Relaxed point defects in Cd2Ta2O7 (Fd-3m)

Each is one defect in a periodic cell, named by the atoms that it adds and removes. Nearby atoms may have rearranged, and its site needn't be the most stable one. Unless it was free, the lattice is the bulk crystal's, which may come from another functional.

Na in place of one Cd atom (Cd15NaO56Ta16, charge +1), relaxed in r2SCAN:
88
Lattice="0 10.3915 0 -10.3915 0 0 0 0 10.3915" pbc="T T T"
Ta -5.197 0.018 0.001
Ta -2.554 2.598 0.043
Ta -10.38 5.197 0.014
O -6.457 9.082 0.727
O -1.344 3.996 0.786
O -6.053 1.388 1.173
O -3.92 3.306 1.277
O -9.111 4.288 1.289
O -7.179 6.542 1.289
O -3.886 6.519 1.283
O -0.607 6.575 1.26
O -9.124 8.715 1.265
O -3.919 9.773 1.337
O -9.041 10.192 1.355
O -1.785 1.426 1.463
O -6.49 3.97 1.788
O -1.359 9.109 1.93
Ta -2.599 0.042 2.628
Ta -5.229 2.63 2.555
Ta -7.821 5.208 2.573
Cd -2.657 5.222 2.612
Cd -5.154 7.79 2.598
Ta -0.067 7.838 2.644
Cd -0.151 2.741 2.773
Cd -7.533 10.379 2.854
O -9.094 6.549 3.199
O -4.019 1.281 3.262
O -6.618 1.924 3.773
O -4.557 3.896 3.861
O -8.589 3.97 3.901
O -6.521 5.859 3.869
O -1.316 7.076 3.881
O -9.654 9.083 3.936
O -3.289 9.107 3.923
O -1.425 4.009 4.009
O -6.357 8.995 4.03
O -1.431 0.775 4.051
O -9.22 1.389 4.341
O -3.912 6.494 4.466
Ta -0.002 0.018 5.198
Ta -7.841 2.628 5.17
Ta -5.212 5.204 5.186
Cd -7.792 7.79 5.235
Ta -2.604 7.791 5.205
Cd -2.63 2.619 5.255
Cd -0.032 5.208 5.268
Cd -5.124 10.353 5.271
O -6.527 3.893 5.837
O -1.268 9.061 5.848
O -7.122 1.281 6.373
O -3.867 1.285 6.525
O -9.117 3.307 6.47
O -3.913 4.448 6.472
O -9.11 6.52 6.502
O -5.929 6.496 6.478
O -1.902 6.455 6.479
O -3.878 8.496 6.511
O -9.055 9.771 6.474
O -0.614 1.235 6.622
O -1.298 3.849 7.109
O -6.465 9.111 7.097
Ta -7.766 0.041 7.793
Ta -10.352 2.601 7.846
Cd -5.141 2.615 7.762
Cd -7.792 5.23 7.75
Ta -2.604 5.158 7.793
Ta -5.188 7.795 7.788
Cd -0.043 7.771 7.781
Cd -2.614 10.345 7.785
O -3.913 6.456 8.489
O -8.928 1.427 8.606
O -1.454 8.936 8.936
O -6.341 0.778 8.962
O -9.59 3.995 9.048
O -6.379 4.013 8.963
O -8.452 9.116 9.038
O -3.281 3.845 9.09
O -1.299 5.814 9.094
O -6.506 7.08 9.073
O -4.541 9.063 9.121
O -1.188 1.954 9.203
O -3.77 1.233 9.768
O -9.12 6.564 9.751
Cd -7.616 2.74 10.234
Na -0.207 10.379 10.173
Ta -7.753 7.827 10.324
Cd -2.611 7.775 10.349
Cd -5.136 5.213 10.367

Na in place of one Cd atom (Cd15NaO56Ta16, charge +3, atomic moments summing to 1.7 μB), loosely relaxed in r2SCAN:
88
Lattice="0 10.3915 0 -10.3915 0 0 0 0 10.3915" pbc="T T T"
Cd -7.757 2.695 0.019
Na -10.068 10.13 0.025
Cd -5.352 5.266 0.067
Cd -2.676 7.801 0.078
O -6.352 9.108 0.608
O -1.36 4.053 0.655
O -0.647 6.645 1.144
O -3.728 9.81 1.066
O -5.894 1.316 1.234
O -1.878 1.51 1.207
O -3.874 3.307 1.301
O -7.02 6.505 1.331
O -3.91 6.511 1.346
O -8.924 8.54 1.32
O -9.122 4.542 1.373
O -8.956 1.493 1.47
O -1.195 9.226 1.787
O -6.515 3.897 1.9
Ta -5.174 2.608 2.532
Ta -10.341 7.887 2.515
Ta -7.779 5.237 2.64
Cd -2.574 5.212 2.556
Ta -2.633 10.27 2.614
Cd -7.715 10.377 2.574
Cd -10.381 2.696 2.693
Cd -5.211 7.711 2.65
O -3.943 1.211 3.194
O -9.044 6.589 3.285
O -3.284 8.934 3.735
O -1.253 7.11 3.794
O -1.382 0.753 3.862
O -6.573 1.865 3.861
O -1.334 3.93 3.918
O -8.535 3.964 3.948
O -6.488 9.068 3.862
O -9.735 9.192 3.868
O -4.517 3.77 3.959
O -6.45 5.851 3.951
O -3.855 6.379 4.467
O -9.229 1.395 4.556
Ta -7.792 2.584 5.136
Cd -2.689 2.563 5.101
Cd -10.315 5.272 5.06
Cd -7.804 7.823 5.138
Cd -5.237 10.367 5.122
Ta -0.085 0.031 5.193
Ta -5.156 5.123 5.237
Ta -2.537 7.637 5.168
O -6.522 3.867 5.937
O -1.352 9.058 5.857
O -3.915 8.48 6.313
O -4.048 1.319 6.373
O -1.812 6.295 6.379
O -9.001 6.49 6.419
O -7.272 1.346 6.535
O -9.314 3.399 6.478
O -3.745 4.416 6.512
O -9.185 9.706 6.488
O -0.867 1.313 6.589
O -5.791 6.417 6.556
O -6.547 9.086 7.024
Cd -2.751 10.378 7.546
Cd -5.323 2.585 7.745
Cd -10.302 7.694 7.697
Ta -5.172 7.863 7.714
Ta -10.303 2.567 7.81
Cd -7.74 5.225 7.751
Ta -7.855 10.346 7.789
Ta -2.632 5.23 7.904
O -1.712 3.275 8.284
O -3.655 6.732 8.419
O -9.297 1.164 8.561
O -1.497 8.919 8.844
O -1.064 5.872 8.871
O -4.465 9.271 8.891
O -6.562 0.735 9.048
O -6.556 3.911 9.05
O -6.321 7.118 9.111
O -8.489 9 9.053
O -9.635 3.767 9.205
O -3.658 4.33 9.327
O -3.889 1.499 9.529
O -8.92 6.425 9.672
Ta -2.683 2.884 10.184
Ta -5.163 0.084 10.287
O -1.261 1.316 10.35
Ta -10.309 5.222 10.373
Ta -7.684 7.789 10.379

Na in place of one Cd atom (Cd15NaO56Ta16, charge +2, atomic moments summing to 0.9 μB), loosely relaxed in r2SCAN:
88
Lattice="0 10.3915 0 -10.3915 0 0 0 0 10.3915" pbc="T T T"
Cd -7.791 2.662 0.056
Cd -5.35 5.275 0.061
O -6.345 9.101 0.614
O -1.367 4.054 0.651
O -3.722 9.83 1.058
O -5.874 1.314 1.244
O -1.902 1.506 1.19
O -0.64 6.64 1.153
O -3.875 3.325 1.317
O -6.995 6.503 1.333
O -3.866 6.556 1.303
O -8.931 8.511 1.311
O -9.116 4.559 1.379
O -8.967 1.453 1.456
O -1.18 9.237 1.822
O -6.508 3.9 1.921
Ta -5.172 2.606 2.54
Cd -2.547 5.223 2.532
Ta -10.336 7.891 2.517
Cd -7.742 0.027 2.568
Ta -7.773 5.243 2.647
Cd -5.202 7.725 2.625
Ta -2.636 10.269 2.604
Cd -10.343 2.657 2.666
O -3.943 1.206 3.21
O -9.023 6.605 3.302
O -3.292 8.921 3.714
O -1.245 7.095 3.795
O -1.386 0.757 3.858
O -6.563 1.884 3.878
O -1.308 3.916 3.9
O -6.499 9.086 3.851
O -9.731 9.194 3.873
O -4.507 3.753 3.977
O -8.521 3.98 3.964
O -6.437 5.85 3.951
O -3.849 6.365 4.451
O -9.221 1.403 4.573
Cd -2.683 2.54 5.1
Ta -7.789 2.59 5.147
Cd -10.315 5.274 5.065
Cd -7.825 7.84 5.147
Cd -5.226 10.361 5.133
Ta -0.09 0.04 5.186
Ta -5.151 5.119 5.238
Ta -2.543 7.632 5.154
O -1.362 9.063 5.815
O -6.515 3.869 5.952
O -3.926 8.459 6.299
O -4.01 1.267 6.414
O -1.827 6.288 6.374
O -7.254 1.349 6.54
O -9.306 3.412 6.494
O -3.743 4.394 6.507
O -9.045 6.527 6.456
O -9.192 9.723 6.487
O -0.858 1.338 6.565
O -5.801 6.409 6.55
O -6.559 9.078 7.005
Cd -2.681 10.316 7.615
Cd -10.385 7.749 7.732
Ta -5.178 7.859 7.706
Ta -10.305 2.568 7.811
Cd -5.332 2.562 7.755
Cd -7.755 5.236 7.763
Ta -7.858 10.344 7.786
Ta -2.639 5.222 7.895
O -1.727 3.272 8.289
O -3.678 6.713 8.386
O -9.3 1.164 8.536
O -1.076 5.847 8.874
O -1.443 8.959 8.874
O -4.49 9.262 8.889
O -6.563 0.731 9.045
O -6.584 3.896 9.069
O -6.325 7.108 9.105
O -8.452 9.014 9.065
O -9.653 3.76 9.215
O -3.666 4.333 9.329
O -3.924 1.519 9.542
O -8.916 6.418 9.68
Ta -2.699 2.883 10.19
Ta -5.168 0.086 10.288
O -1.289 1.318 10.312
Ta -10.31 5.225 10.381
Ta -7.681 7.79 10.38
Cd -2.622 7.843 10.372
Na -10.121 10.123 10.384

F in place of one O atom (Cd16FO55Ta16, charge -1), loosely relaxed in r2SCAN:
88
Lattice="0 10.3915 0 -10.3915 0 0 0 0 10.3915" pbc="T T T"
Ta -5.206 0.007 0.006
Ta -10.381 5.184 0.004
Ta -7.8 7.801 0.003
O -1.296 3.894 0.717
O -6.496 9.095 0.724
F -9.053 1.251 1.258
O -5.955 1.308 1.28
O -1.818 1.288 1.292
O -3.889 3.28 1.289
O -9.075 4.412 1.285
O -7.099 6.494 1.293
O -3.898 6.491 1.296
O -0.674 6.49 1.288
O -9.097 8.559 1.285
O -3.891 9.696 1.287
O -6.49 3.892 1.861
O -1.304 9.078 1.865
Ta -5.198 2.596 2.586
Ta -7.795 5.188 2.589
Cd -2.618 5.213 2.596
Ta -10.385 7.801 2.589
Cd -5.173 7.767 2.609
Ta -2.592 10.39 2.59
Cd -0.08 2.67 2.677
Cd -7.716 10.31 2.686
O -3.897 1.291 3.269
O -9.078 6.499 3.271
O -1.309 0.706 3.902
O -6.495 1.864 3.878
O -8.51 3.903 3.899
O -4.496 3.881 3.89
O -6.492 5.871 3.886
O -1.288 7.093 3.887
O -9.661 9.09 3.885
O -3.281 9.087 3.886
O -1.355 3.956 3.952
O -6.428 9.03 3.95
O -9.093 1.298 4.412
O -3.891 6.487 4.482
Ta -10.384 0.002 5.186
Ta -7.793 2.586 5.18
Cd -2.618 2.601 5.219
Cd -10.388 5.21 5.215
Ta -5.196 5.191 5.195
Cd -7.783 7.783 5.221
Ta -2.594 7.79 5.193
Cd -5.181 10.379 5.216
O -6.491 3.881 5.876
O -1.286 9.089 5.875
O -7.098 1.288 6.48
O -3.899 1.289 6.495
O -0.673 1.294 6.487
O -9.08 3.28 6.491
O -3.884 4.479 6.484
O -9.088 6.49 6.495
O -5.894 6.489 6.49
O -1.881 6.489 6.492
O -3.89 8.498 6.492
O -9.075 9.696 6.473
O -1.291 3.882 7.094
O -6.497 9.086 7.095
Ta -7.799 0.004 7.8
Ta -10.38 2.595 7.797
Cd -5.17 2.606 7.769
Cd -7.78 5.214 7.772
Ta -2.595 5.191 7.795
Ta -5.199 7.801 7.798
Cd -0.011 7.765 7.769
Cd -2.619 10.378 7.777
O -9.083 1.295 8.545
O -3.889 6.49 8.493
O -6.422 3.96 9.02
O -1.355 9.028 9.023
O -6.484 0.718 9.077
O -1.288 1.862 9.086
O -9.653 3.883 9.093
O -3.279 3.883 9.091
O -1.286 5.867 9.092
O -6.494 7.102 9.094
O -8.519 9.083 9.077
O -4.502 9.088 9.098
O -3.887 1.29 9.696
O -9.083 6.485 9.696
Cd -7.711 2.702 10.314
Cd -0.092 10.307 10.314
Ta -2.582 2.584 10.39
Cd -5.174 5.214 10.378
Cd -2.623 7.782 10.38

F in place of one O atom (Cd32FO111Ta32, charge +1), relaxed in r2SCAN:
176
Lattice="-10.3915 0 10.3915 0 10.3915 10.3915 -10.3915 10.3915 0" pbc="T T T"
Ta -2.592 2.591 0.004
Ta -7.8 7.799 0.003
O -1.804 1.3 1.3
O -3.888 3.289 1.301
O -7.104 6.505 1.302
O -9.1 8.591 1.289
Ta -2.592 0.004 2.591
Cd -2.617 5.212 2.601
Ta -10.388 7.802 2.589
Cd -5.18 7.775 2.601
Cd -0.078 2.679 2.674
Cd -7.717 10.317 2.684
O -3.889 1.301 3.287
O -9.09 6.507 3.286
O -4.496 3.894 3.893
O -1.35 3.947 3.946
O -6.498 5.896 3.894
O -6.443 9.04 3.948
O -9.66 9.1 3.885
O -11.69 11.117 3.892
O -9.095 11.693 4.394
O -3.898 6.494 4.482
Cd -2.617 2.601 5.21
Ta -5.197 5.194 5.194
Cd -0.005 5.213 5.212
Cd -7.79 7.774 5.212
Ta -2.599 7.793 5.194
Ta -10.387 10.396 5.185
Cd -5.178 10.386 5.214
Ta -7.799 12.985 5.188
O -6.498 3.895 5.896
O -11.683 9.096 5.881
O -7.104 1.302 6.503
O -9.089 3.286 6.506
O -3.898 4.484 6.493
O -12.279 6.492 6.493
O -9.106 6.493 6.492
O -5.909 6.494 6.493
O -1.886 6.493 6.492
O -14.287 8.504 6.495
O -3.897 8.506 6.493
O -9.089 9.699 6.479
O -14.29 11.677 6.492
O -11.083 11.693 6.481
O -7.104 11.686 6.482
O -9.097 13.679 6.484
O -6.497 9.093 7.09
O -11.69 14.285 7.09
Ta -7.8 0.004 7.798
Ta -10.387 2.59 7.801
Cd -5.179 2.601 7.774
Cd -7.79 5.211 7.775
Ta -2.599 5.194 7.792
Ta -15.588 7.793 7.793
Cd -10.396 7.791 7.791
Ta -5.197 7.793 7.792
Cd -0.005 7.775 7.774
Cd -12.991 10.387 7.791
Ta -7.796 10.39 7.794
Cd -2.615 10.386 7.775
Ta -10.393 12.987 7.795
Cd -5.197 12.991 7.793
Cd -7.791 15.586 7.793
O -14.287 6.495 8.503
O -3.897 6.494 8.504
O -9.095 11.687 8.506
O -9.1 1.289 8.588
O -6.442 3.948 9.04
O -1.349 9.04 9.039
O -9.661 3.888 9.097
O -11.683 5.881 9.096
O -6.497 7.091 9.092
O -14.901 9.098 9.097
O -11.698 9.084 9.084
O -8.512 9.084 9.083
O -4.495 9.094 9.093
O -16.894 11.12 9.094
O -6.492 11.105 9.085
O -11.699 12.27 9.084
O -13.692 14.286 9.092
O -9.677 14.29 9.086
O -6.492 14.29 9.086
O -11.689 16.287 9.092
O -9.089 6.48 9.698
O -14.303 11.693 9.7
O -3.888 11.686 9.699
O -9.096 16.893 9.699
Cd -7.703 2.681 10.324
Cd -0.072 10.31 10.306
Ta -10.387 5.185 10.394
Cd -5.177 5.215 10.385
Cd -12.991 7.792 10.386
Ta -7.796 7.796 10.389
Cd -2.615 7.777 10.386
Ta -15.599 10.396 10.395
Cd -10.395 10.388 10.387
Ta -5.201 10.391 10.39
Ta -12.988 12.987 10.39
Cd -7.796 12.988 10.389
Ta -10.392 15.582 10.39
Cd -5.198 15.585 10.386
O -11.688 3.892 11.118
O -16.894 9.097 11.12
O -6.492 9.086 11.105
O -11.698 14.292 11.105
O -9.094 4.397 11.693
O -14.291 6.494 11.676
O -11.083 6.481 11.692
O -7.104 6.484 11.686
O -9.096 8.508 11.686
O -14.304 9.701 11.693
O -3.89 9.701 11.686
F -19.484 11.691 11.693
O -16.389 11.693 11.687
O -12.277 11.688 11.688
O -9.096 11.689 11.687
O -5.913 11.69 11.688
O -14.301 13.68 11.685
O -9.094 14.872 11.689
O -14.288 16.888 11.702
O -11.083 16.895 11.685
O -11.7 9.085 12.269
O -16.891 14.285 12.257
O -6.492 14.293 12.272
O -11.691 19.486 12.258
Ta -7.799 5.19 12.985
Ta -10.394 7.796 12.985
Cd -5.197 7.794 12.991
Ta -12.989 10.39 12.986
Cd -7.796 10.39 12.987
Ta -15.595 12.984 12.984
Cd -10.394 12.988 12.987
Ta -5.202 12.988 12.987
Cd -12.989 15.587 12.991
Ta -7.796 15.583 12.988
O -9.097 6.485 13.678
O -14.302 11.685 13.679
O -11.69 7.09 14.283
O -13.692 9.093 14.285
O -9.678 9.087 14.289
O -6.492 9.086 14.29
O -11.698 11.105 14.29
O -16.892 12.259 14.282
O -6.492 12.272 14.291
O -18.913 14.288 14.287
O -14.9 14.282 14.281
O -11.697 14.291 14.291
O -8.512 14.294 14.293
O -16.891 16.276 14.281
O -11.684 17.497 14.28
O -13.68 19.489 14.282
O -9.095 11.691 14.869
O -14.288 16.884 14.875
Cd -7.792 7.794 15.585
Ta -10.392 10.392 15.581
Cd -5.198 10.386 15.584
Cd -12.989 12.991 15.586
Ta -7.796 12.988 15.582
Ta -15.588 15.586 15.586
Cd -10.397 15.585 15.585
Ta -12.989 18.185 15.584
O -11.689 9.093 16.286
O -16.892 14.282 16.275
O -9.096 9.7 16.891
O -14.289 11.703 16.885
O -11.084 11.686 16.895
O -14.288 14.876 16.884
O -19.472 16.886 16.884
O -16.298 16.885 16.885
O -11.685 14.28 17.496
O -16.891 19.489 17.493
Ta -12.988 15.584 18.185
O -11.689 12.258 19.486
O -13.68 14.282 19.489
O -16.891 17.494 19.489
O -18.913 19.482 19.481

F in place of one O atom (Cd16FO55Ta16, charge +1), loosely relaxed in HSE06:
88
Lattice="0 10.3915 0 -10.3915 0 0 0 0 10.3915" pbc="T T T"
Ta -5.214 0.011 0.009
Ta -2.588 2.59 0.007
Ta -10.381 5.179 0.007
Ta -7.802 7.805 0.002
O -1.301 3.896 0.725
O -6.501 9.093 0.723
F -9.098 1.295 1.301
O -6.01 1.305 1.292
O -1.799 1.298 1.299
O -3.899 3.256 1.297
O -9.094 4.384 1.299
O -7.137 6.496 1.295
O -3.899 6.494 1.299
O -0.658 6.493 1.289
O -9.105 8.597 1.28
O -3.907 9.734 1.3
O -6.494 3.902 1.856
O -1.313 9.084 1.856
Ta -2.589 0.007 2.587
Ta -5.209 2.592 2.591
Ta -7.802 5.187 2.591
Cd -2.622 5.218 2.611
Ta -10.387 7.808 2.582
Cd -5.173 7.773 2.612
Cd -0.092 2.693 2.684
Cd -7.706 10.307 2.694
O -3.905 1.296 3.249
O -9.094 6.499 3.243
O -1.307 0.728 3.898
O -6.498 1.87 3.894
O -8.527 3.907 3.901
O -4.532 3.889 3.885
O -6.503 5.863 3.885
O -1.291 7.125 3.879
O -9.659 9.095 3.883
O -3.266 9.101 3.888
O -1.365 3.959 3.958
O -6.432 9.031 3.958
O -9.097 1.304 4.385
O -3.898 6.494 4.489
Ta -10.384 0.008 5.179
Ta -7.805 2.594 5.182
Cd -2.619 2.612 5.223
Ta -5.2 5.194 5.194
Cd -0.014 5.216 5.215
Cd -7.78 7.774 5.219
Ta -2.592 7.797 5.188
Cd -5.172 10.377 5.215
O -6.507 3.891 5.862
O -1.28 9.092 5.858
O -7.138 1.301 6.49
O -3.899 1.298 6.494
O -0.657 1.292 6.492
O -9.098 3.251 6.494
O -3.899 4.487 6.492
O -9.094 6.492 6.491
O -5.901 6.499 6.491
O -1.892 6.485 6.485
O -3.889 8.497 6.496
O -9.082 9.731 6.477
O -1.295 3.877 7.123
O -6.495 9.105 7.122
Ta -7.8 0.005 7.799
Ta -10.384 2.583 7.808
Cd -5.174 2.614 7.769
Cd -7.781 5.22 7.772
Ta -2.591 5.189 7.795
Ta -5.193 7.798 7.799
Cd -0.015 7.769 7.767
Cd -2.624 10.378 7.775
O -3.891 6.495 8.497
O -9.103 1.282 8.595
O -6.43 3.963 9.026
O -1.362 9.027 9.025
O -6.496 0.734 9.085
O -1.306 1.862 9.088
O -9.658 3.889 9.089
O -3.267 3.888 9.1
O -1.284 5.856 9.093
O -6.499 7.125 9.099
O -8.524 9.079 9.073
O -4.53 9.104 9.101
O -3.9 1.298 9.73
O -9.087 6.484 9.725
Cd -7.69 2.693 10.313
Cd -0.082 10.296 10.289
Cd -5.173 5.218 10.377
Cd -2.62 7.77 10.377

F in place of one O atom (Cd16FO55Ta16, atomic moments summing to 0.6 μB), relaxed in HSE06:
88
Lattice="0 10.3915 0 -10.3915 0 0 0 0 10.3915" pbc="T T T"
Ta -5.212 0.011 0.008
Ta -2.587 2.59 0.007
Ta -10.38 5.181 0.006
Ta -7.803 7.806 0.002
O -1.299 3.896 0.72
O -6.502 9.096 0.718
F -9.098 1.294 1.3
O -5.992 1.308 1.289
O -1.813 1.297 1.299
O -3.898 3.264 1.297
O -9.09 4.402 1.295
O -7.129 6.498 1.296
O -3.9 6.493 1.299
O -0.664 6.494 1.288
O -9.106 8.582 1.28
O -3.907 9.728 1.299
O -6.494 3.902 1.865
O -1.316 9.082 1.866
Ta -2.59 0.007 2.588
Ta -5.208 2.593 2.59
Ta -7.801 5.188 2.589
Cd -2.621 5.216 2.609
Ta -10.387 7.807 2.583
Cd -5.176 7.774 2.609
Cd -0.09 2.69 2.683
Cd -7.708 10.308 2.69
O -9.093 6.499 3.249
O -3.904 1.298 3.256
O -1.31 0.719 3.901
O -6.499 1.875 3.892
O -8.522 3.906 3.899
O -4.53 3.888 3.889
O -6.505 5.866 3.888
O -1.293 7.121 3.881
O -9.67 9.094 3.885
O -3.27 9.099 3.89
O -1.365 3.961 3.959
O -6.43 9.03 3.958
O -9.098 1.303 4.4
O -3.898 6.493 4.492
Ta -10.385 0.007 5.181
Ta -7.805 2.593 5.181
Cd -2.617 2.61 5.221
Ta -5.201 5.194 5.194
Cd -0.012 5.214 5.214
Cd -7.781 7.775 5.218
Ta -2.592 7.796 5.189
Cd -5.174 10.379 5.214
O -6.506 3.891 5.866
O -1.282 9.091 5.863
O -7.13 1.3 6.489
O -3.9 1.297 6.495
O -0.663 1.294 6.491
O -9.097 3.26 6.492
O -3.897 4.493 6.491
O -9.094 6.491 6.491
O -5.895 6.5 6.49
O -1.894 6.486 6.487
O -3.89 8.494 6.496
O -9.08 9.725 6.476
O -1.298 3.877 7.121
O -6.496 9.101 7.12
Ta -7.799 0.006 7.798
Ta -10.384 2.584 7.807
Cd -5.176 2.611 7.77
Cd -7.783 5.218 7.773
Ta -2.591 5.189 7.796
Ta -5.194 7.798 7.799
Cd -0.012 7.77 7.768
Cd -2.622 10.38 7.776
O -3.89 6.497 8.491
O -9.099 1.286 8.577
O -6.428 3.965 9.024
O -1.363 9.026 9.024
O -6.497 0.726 9.086
O -1.304 1.867 9.089
O -9.665 3.888 9.09
O -3.272 3.888 9.099
O -1.287 5.859 9.094
O -6.498 7.12 9.099
O -8.52 9.08 9.073
O -4.527 9.101 9.103
O -3.9 1.299 9.723
O -9.086 6.484 9.718
Cd -7.694 2.691 10.311
Cd -0.082 10.299 10.292
Cd -5.174 5.216 10.378
Cd -2.618 7.771 10.379

Cl in place of one O atom (Cd16ClO55Ta16, charge +1), loosely relaxed in r2SCAN:
88
Lattice="0 10.3915 0 -10.3915 0 0 0 0 10.3915" pbc="T T T"
Cd -5.205 5.185 0.001
Ta -7.785 7.802 0.001
O -6.348 8.978 0.584
O -1.282 3.907 0.707
O -9.039 4.483 1.238
O -9.263 1.297 1.3
Cl -6.312 1.284 1.303
O -1.9 1.298 1.296
O -3.882 3.278 1.306
O -7.095 6.489 1.291
O -3.881 6.495 1.297
O -0.697 6.492 1.3
O -3.884 9.718 1.287
O -9.035 8.498 1.357
O -1.283 9.078 1.878
O -6.363 3.986 1.988
Cd -0.053 2.607 2.604
Ta -7.782 5.182 2.588
Cd -2.537 5.267 2.614
Cd -5.207 7.802 2.591
Ta 0 7.766 2.611
Ta -2.563 10.386 2.6
Cd -8.049 10.292 2.695
Ta -5.028 2.789 2.786
O -3.899 1.292 3.255
O -9.09 6.474 3.315
O -8.5 3.853 3.85
O -1.289 0.718 3.91
O -1.279 3.918 3.912
O -6.494 5.894 3.909
O -1.309 7.076 3.89
O -9.711 9.065 3.924
O -6.526 9.09 3.895
O -3.293 9.096 3.881
O -6.354 2.007 4.005
O -4.271 3.981 3.99
O -9.041 1.242 4.487
O -3.933 6.526 4.497
Cd -5.208 0.007 5.179
Ta -7.787 2.593 5.183
Cd -10.37 5.198 5.197
Ta -5.228 5.236 5.24
Cd -7.812 7.799 5.193
Ta -2.622 7.79 5.194
Ta -0.003 10.377 5.223
Cd -2.533 2.621 5.271
O -6.511 3.929 5.906
O -1.317 9.101 5.91
O -3.941 8.487 6.449
O -7.1 1.301 6.496
O -3.883 1.298 6.492
O -0.7 1.301 6.494
O -9.1 3.32 6.47
O -3.938 4.497 6.532
O -9.089 6.494 6.493
O -5.953 6.503 6.479
O -1.91 6.495 6.495
O -9.098 9.673 6.516
O -1.316 3.891 7.076
O -6.505 9.072 7.085
Ta -5.232 7.749 7.744
Cd -2.535 10.372 7.717
Ta -7.785 0.008 7.807
Cd -5.207 2.59 7.805
Ta -0.001 2.614 7.768
Cd -7.813 5.189 7.796
Ta -2.621 5.199 7.793
Cd -10.367 7.789 7.792
O -9.041 1.359 8.505
O -3.941 6.457 8.488
O -6.36 0.601 8.994
O -4.27 9.002 8.99
O -1.284 1.89 9.08
O -9.703 3.929 9.059
O -6.523 3.897 9.09
O -3.298 3.891 9.102
O -1.315 5.914 9.1
O -6.512 7.08 9.053
O -8.5 9.138 9.137
O -1.277 9.076 9.07
O -3.887 1.295 9.71
O -9.1 6.517 9.668
Ta -5.023 10.196 10.196
Cd -8.037 2.695 10.298
Ta -2.571 2.601 10.386
Ta -0.001 5.219 10.377
Cd -2.532 7.723 10.373
Cd -0.054 10.386 10.381

Cl in place of one O atom (Cd16ClO55Ta16, charge +1), loosely relaxed in HSE06:
88
Lattice="0 10.3915 0 -10.3915 0 0 0 0 10.3915" pbc="T T T"
Ta -5.208 0.011 0.006
Ta -2.599 2.594 0.005
Ta -10.382 5.188 0.003
Ta -7.797 7.795 0.003
O -1.286 3.882 0.731
O -6.518 9.112 0.732
Cl -9.097 1.296 1.294
O -5.903 1.309 1.29
O -1.901 1.304 1.303
O -3.9 3.288 1.296
O -9.093 4.487 1.297
O -7.107 6.497 1.298
O -3.898 6.496 1.297
O -0.689 6.493 1.289
O -9.107 8.497 1.277
O -3.906 9.704 1.298
O -6.513 3.883 1.853
O -1.295 9.104 1.853
Ta -2.597 0.006 2.587
Ta -5.201 2.596 2.598
Ta -7.802 5.193 2.596
Cd -2.642 5.24 2.616
Ta -10.39 7.802 2.583
Cd -5.154 7.753 2.618
Cd -0.192 2.782 2.771
Cd -7.621 10.216 2.798
O -3.904 1.297 3.284
O -9.095 6.499 3.275
O -1.286 0.731 3.879
O -6.516 1.864 3.877
O -8.534 3.888 3.883
O -4.525 3.897 3.89
O -6.499 5.868 3.89
O -1.297 7.121 3.883
O -9.65 9.112 3.866
O -3.272 9.098 3.893
O -1.419 4.012 4.009
O -6.379 8.975 4.011
O -9.095 1.3 4.486
O -3.899 6.496 4.489
Ta -10.387 0.007 5.187
Ta -7.804 2.595 5.194
Cd -2.637 2.619 5.245
Ta -5.199 5.198 5.196
Cd -0.025 5.233 5.235
Cd -7.777 7.755 5.239
Ta -2.593 7.796 5.188
Cd -5.151 10.366 5.236
O -6.501 3.895 5.865
O -1.285 9.087 5.863
O -7.107 1.299 6.491
O -3.9 1.297 6.494
O -0.69 1.293 6.489
O -9.096 3.28 6.497
O -3.9 4.487 6.493
O -9.095 6.488 6.49
O -5.903 6.498 6.493
O -1.893 6.485 6.484
O -3.889 8.495 6.495
O -9.083 9.696 6.478
O -1.3 3.882 7.114
O -6.49 9.099 7.114
Cd -5.155 2.62 7.749
Cd -0.018 7.749 7.744
Ta -7.798 0 7.79
Ta -10.388 2.585 7.803
Cd -7.775 5.238 7.754
Ta -2.591 5.19 7.793
Ta -5.192 7.798 7.798
Cd -2.644 10.375 7.757
O -9.109 1.276 8.49
O -3.891 6.495 8.496
O -6.376 4.015 8.973
O -1.416 8.972 8.968
O -6.518 0.74 9.105
O -1.291 1.856 9.105
O -9.655 3.87 9.107
O -3.271 3.894 9.094
O -1.288 5.864 9.086
O -6.493 7.121 9.094
O -8.528 9.095 9.09
O -4.524 9.101 9.095
O -3.901 1.299 9.7
O -9.085 6.483 9.696
Cd -7.582 2.788 10.237
Cd -0.162 10.198 10.185
Cd -5.151 5.239 10.368
Cd -2.638 7.752 10.371
